Relaxed structures from a DFT study of CH2 adsorbed on Si-terminated TaSi2(10-12)

They can include metastable forms and reference structures, such as a clean host or a free molecule. Learned potentials proposed many of the starting structures, and made any amorphous part.

A slab (CH2Si60Ta27), relaxed in rev-vdW-DF2 with the first 45 atoms held:
90
Lattice="14.3049 0 0 -4.6427 10.6756 0 0 0 22.5" pbc="T T F"
Si 10.787 1.638 6
Si 6.519 2.264 6.038
Si -0.298 5.197 6
Si 9.74 5.822 6.038
Si 2.923 8.755 6
Si -1.344 9.381 6.038
Si 13.721 0.529 6.488
Si 2.636 4.087 6.488
Si 5.857 7.646 6.488
Ta 8.317 0.564 6.88
Si 4.068 1.101 6.86
Ta 11.538 4.123 6.88
Si 7.289 4.66 6.86
Ta 0.454 7.681 6.88
Si 10.509 8.218 6.86
Ta 0.257 3.004 7.31
Ta 3.478 6.563 7.31
Ta 6.698 10.121 7.31
Ta 1.67 0.107 7.74
Ta 4.891 3.665 7.74
Ta 8.112 7.224 7.74
Si 9.069 3.049 7.759
Si -2.015 6.607 7.759
Si 1.205 10.166 7.759
Si 12.182 1.921 8.132
Si 1.098 5.48 8.132
Si 4.319 9.038 8.132
Si 6.761 2.045 8.581
Si 2.493 2.671 8.62
Si 9.981 5.604 8.581
Si 5.714 6.229 8.62
Si -1.103 9.162 8.581
Si 8.935 9.788 8.62
Si 9.695 0.936 9.069
Si -1.389 4.494 9.069
Si 1.831 8.053 9.069
Si 0.042 1.508 9.442
Si 3.263 5.067 9.442
Si 6.483 8.625 9.442
Ta 4.291 0.971 9.461
Ta 7.512 4.53 9.461
Ta 10.733 8.088 9.461
Ta 10.536 3.411 9.891
Ta -0.548 6.97 9.891
Ta 2.672 10.528 9.891
Ta 11.949 0.513 10.298
Si 5.04 3.437 10.306
Ta 0.862 4.073 10.295
Si 8.277 6.998 10.337
Ta 4.084 7.624 10.325
Si -2.814 10.56 10.311
Si 8.184 2.324 10.692
Si 11.404 5.877 10.689
Si 0.319 9.444 10.7
Si 12.769 3.078 11.165
Si 5.967 6.004 11.152
Si 1.697 6.634 11.167
Si 9.175 9.601 11.234
Si 4.927 10.18 11.177
Si 2.695 2.457 11.253
Si 5.643 1.349 11.719
Si 8.861 4.91 11.699
Si -2.212 8.476 11.712
Ta 0.287 1.421 12.023
Ta 3.497 4.953 12.026
Ta 6.781 8.486 12.048
Si 10.396 1.933 12.217
Si -0.687 5.488 12.211
Si 2.529 9.057 12.188
Ta 3.319 0.23 12.386
Ta 6.531 3.763 12.373
Ta 9.769 7.388 12.413
Ta 7.923 0.905 12.822
Ta 11.118 4.497 12.843
Ta 0.054 8.034 12.845
Si 12.197 0.293 12.934
Si 1.116 3.863 12.931
Si 4.425 7.344 13.007
Si 4.135 2.646 13.24
Si -3.682 9.801 13.247
Si 6.512 6.095 13.511
Si 12.8 2.699 13.573
Si 8.86 3.308 13.62
Si 1.765 6.276 13.575
Si -2.211 6.888 13.624
Si 4.863 9.724 13.594
Si 1.006 10.429 13.622
C 7.884 7.385 13.852
H 8.749 6.732 14.193
H 7.712 8.065 14.697

A slab (CH2Si60Ta27), relaxed in rev-vdW-DF2 with the first 45 atoms held:
90
Lattice="14.3049 0 0 -4.6427 10.6756 0 0 0 22.5" pbc="T T F"
Si 10.787 1.638 6
Si 6.519 2.264 6.038
Si -0.298 5.197 6
Si 9.74 5.822 6.038
Si 2.923 8.755 6
Si -1.344 9.381 6.038
Si 13.721 0.529 6.488
Si 2.636 4.087 6.488
Si 5.857 7.646 6.488
Ta 8.317 0.564 6.88
Si 4.068 1.101 6.86
Ta 11.538 4.123 6.88
Si 7.289 4.66 6.86
Ta 0.454 7.681 6.88
Si 10.509 8.218 6.86
Ta 0.257 3.004 7.31
Ta 3.478 6.563 7.31
Ta 6.698 10.121 7.31
Ta 1.67 0.107 7.74
Ta 4.891 3.665 7.74
Ta 8.112 7.224 7.74
Si 9.069 3.049 7.759
Si -2.015 6.607 7.759
Si 1.205 10.166 7.759
Si 12.182 1.921 8.132
Si 1.098 5.48 8.132
Si 4.319 9.038 8.132
Si 6.761 2.045 8.581
Si 2.493 2.671 8.62
Si 9.981 5.604 8.581
Si 5.714 6.229 8.62
Si -1.103 9.162 8.581
Si 8.935 9.788 8.62
Si 9.695 0.936 9.069
Si -1.389 4.494 9.069
Si 1.831 8.053 9.069
Si 0.042 1.508 9.442
Si 3.263 5.067 9.442
Si 6.483 8.625 9.442
Ta 4.291 0.971 9.461
Ta 7.512 4.53 9.461
Ta 10.733 8.088 9.461
Ta 10.536 3.411 9.891
Ta -0.548 6.97 9.891
Ta 2.672 10.528 9.891
Ta 11.946 0.516 10.3
Si 5.048 3.438 10.311
Ta 0.864 4.073 10.306
Si 8.266 7.002 10.308
Ta 4.085 7.637 10.305
Si -2.818 10.557 10.308
Si 8.168 2.328 10.706
Si 11.402 5.884 10.698
Si 0.32 9.432 10.696
Si 2.709 2.462 11.234
Si 12.778 3.08 11.172
Si 1.697 6.649 11.186
Si 4.907 10.195 11.172
Si 5.921 6.024 11.262
Si 9.143 9.578 11.256
Si 5.665 1.338 11.727
Si 8.874 4.925 11.701
Si -2.217 8.476 11.71
Ta 0.294 1.41 12.02
Ta 3.509 4.969 12.017
Ta 6.735 8.526 12.015
Si 10.397 1.929 12.209
Si -0.678 5.471 12.211
Si 2.512 9.066 12.217
Ta 3.307 0.239 12.383
Ta 6.541 3.8 12.378
Ta 9.76 7.351 12.383
Ta 11.133 4.464 12.835
Ta 0.04 8.009 12.823
Si 12.213 0.27 12.934
Ta 7.92 0.924 12.929
Si 4.347 7.391 12.941
Si 1.151 3.799 12.955
Si 4.11 2.695 13.229
Si 7.384 6.22 13.235
Si -3.704 9.786 13.233
Si 12.774 2.65 13.576
Si 8.856 3.362 13.616
Si 1.631 6.153 13.584
Si -2.227 6.859 13.608
Si 4.988 9.797 13.567
Si 0.838 10.344 13.715
C 6.713 0.519 14.799
H 6.321 1.414 15.3
H 2.538 10.514 15.522

A slab (CH2Si60Ta27), relaxed in rev-vdW-DF2 with the first 45 atoms held:
90
Lattice="14.3049 0 0 -4.6427 10.6756 0 0 0 22.5" pbc="T T F"
Si 10.787 1.638 6
Si 6.519 2.264 6.038
Si -0.298 5.197 6
Si 9.74 5.822 6.038
Si 2.923 8.755 6
Si -1.344 9.381 6.038
Si 13.721 0.529 6.488
Si 2.636 4.087 6.488
Si 5.857 7.646 6.488
Ta 8.317 0.564 6.88
Si 4.068 1.101 6.86
Ta 11.538 4.123 6.88
Si 7.289 4.66 6.86
Ta 0.454 7.681 6.88
Si 10.509 8.218 6.86
Ta 0.257 3.004 7.31
Ta 3.478 6.563 7.31
Ta 6.698 10.121 7.31
Ta 1.67 0.107 7.74
Ta 4.891 3.665 7.74
Ta 8.112 7.224 7.74
Si 9.069 3.049 7.759
Si -2.015 6.607 7.759
Si 1.205 10.166 7.759
Si 12.182 1.921 8.132
Si 1.098 5.48 8.132
Si 4.319 9.038 8.132
Si 6.761 2.045 8.581
Si 2.493 2.671 8.62
Si 9.981 5.604 8.581
Si 5.714 6.229 8.62
Si -1.103 9.162 8.581
Si 8.935 9.788 8.62
Si 9.695 0.936 9.069
Si -1.389 4.494 9.069
Si 1.831 8.053 9.069
Si 0.042 1.508 9.442
Si 3.263 5.067 9.442
Si 6.483 8.625 9.442
Ta 4.291 0.971 9.461
Ta 7.512 4.53 9.461
Ta 10.733 8.088 9.461
Ta 10.536 3.411 9.891
Ta -0.548 6.97 9.891
Ta 2.672 10.528 9.891
Ta 11.951 0.517 10.303
Si 5.045 3.441 10.31
Ta 0.862 4.061 10.319
Si 8.272 7.004 10.309
Ta 4.089 7.64 10.3
Si -2.826 10.568 10.319
Si 8.175 2.322 10.694
Si 11.389 5.879 10.689
Si 0.319 9.439 10.691
Si 12.771 3.075 11.197
Si 5.929 6.02 11.248
Si 1.698 6.642 11.161
Si 4.914 10.199 11.162
Si 2.713 2.452 11.256
Si 9.137 9.586 11.286
Si 5.642 1.363 11.718
Si 8.859 4.919 11.716
Si -2.222 8.475 11.704
Ta 0.264 1.391 12.004
Ta 3.522 4.975 12.024
Ta 6.721 8.528 12.031
Si 10.344 1.921 12.161
Si -0.737 5.526 12.191
Si 2.537 9.07 12.197
Ta 3.339 0.212 12.385
Ta 6.54 3.786 12.388
Ta 9.768 7.342 12.385
Ta 7.901 0.923 12.839
Ta 11.12 4.476 12.832
Ta 0.045 8.058 12.841
Si 1.183 4.175 12.936
Si 4.347 7.469 12.926
Si 12.163 0.376 12.961
Si 7.363 6.228 13.237
Si 4.159 2.663 13.254
Si -3.68 9.763 13.257
Si 8.865 3.318 13.629
Si 1.971 6.539 13.592
Si -2.218 6.885 13.645
Si 5.016 9.901 13.582
Si 1.002 10.442 13.633
Si 12.795 2.688 13.662
H 1.008 1.869 14.008
C 0.408 2.836 14.044
H 0.506 3.082 15.116

A slab (CH2Si60Ta27), relaxed in rev-vdW-DF2 with the first 45 atoms held:
90
Lattice="14.3049 0 0 -4.6427 10.6756 0 0 0 22.5" pbc="T T F"
Si 10.787 1.638 6
Si 6.519 2.264 6.038
Si -0.298 5.197 6
Si 9.74 5.822 6.038
Si 2.923 8.755 6
Si -1.344 9.381 6.038
Si 13.721 0.529 6.488
Si 2.636 4.087 6.488
Si 5.857 7.646 6.488
Ta 8.317 0.564 6.88
Si 4.068 1.101 6.86
Ta 11.538 4.123 6.88
Si 7.289 4.66 6.86
Ta 0.454 7.681 6.88
Si 10.509 8.218 6.86
Ta 0.257 3.004 7.31
Ta 3.478 6.563 7.31
Ta 6.698 10.121 7.31
Ta 1.67 0.107 7.74
Ta 4.891 3.665 7.74
Ta 8.112 7.224 7.74
Si 9.069 3.049 7.759
Si -2.015 6.607 7.759
Si 1.205 10.166 7.759
Si 12.182 1.921 8.132
Si 1.098 5.48 8.132
Si 4.319 9.038 8.132
Si 6.761 2.045 8.581
Si 2.493 2.671 8.62
Si 9.981 5.604 8.581
Si 5.714 6.229 8.62
Si -1.103 9.162 8.581
Si 8.935 9.788 8.62
Si 9.695 0.936 9.069
Si -1.389 4.494 9.069
Si 1.831 8.053 9.069
Si 0.042 1.508 9.442
Si 3.263 5.067 9.442
Si 6.483 8.625 9.442
Ta 4.291 0.971 9.461
Ta 7.512 4.53 9.461
Ta 10.733 8.088 9.461
Ta 10.536 3.411 9.891
Ta -0.548 6.97 9.891
Ta 2.672 10.528 9.891
Ta 11.95 0.515 10.304
Si 5.053 3.442 10.315
Ta 0.871 4.068 10.3
Si 8.267 7 10.31
Ta 4.085 7.63 10.296
Si -2.806 10.568 10.331
Si 8.177 2.322 10.698
Si 11.399 5.886 10.695
Si 0.314 9.448 10.699
Si 12.772 3.091 11.176
Si 1.687 6.642 11.166
Si 9.146 9.571 11.235
Si 4.92 10.202 11.173
Si 2.711 2.442 11.302
Si 5.927 6.015 11.251
Si 8.869 4.924 11.713
Si -2.223 8.487 11.72
Si 5.61 1.361 11.766
Ta 0.268 1.412 12.016
Ta 3.5 4.984 12.013
Ta 6.732 8.524 12.023
Si 10.407 1.921 12.21
Si -0.691 5.478 12.208
Si 2.566 9.022 12.163
Ta 6.553 3.787 12.392
Ta 9.765 7.348 12.383
Ta 3.328 0.21 12.499
Ta 7.913 0.909 12.841
Ta 11.131 4.479 12.839
Ta 0.051 8.021 12.832
Si 12.227 0.256 12.948
Si 1.11 3.824 12.932
Si 4.359 7.38 12.938
Si 7.361 6.221 13.244
Si -3.78 9.784 13.249
Si 4.188 2.82 13.309
Si 12.736 2.632 13.578
Si 8.869 3.314 13.609
Si 1.697 6.209 13.575
Si -2.213 6.875 13.619
Si 4.913 9.764 13.576
Si 1.086 10.317 13.606
C 3.528 1.495 14.418
H 2.536 1.704 14.841
H 4.219 1.206 15.221
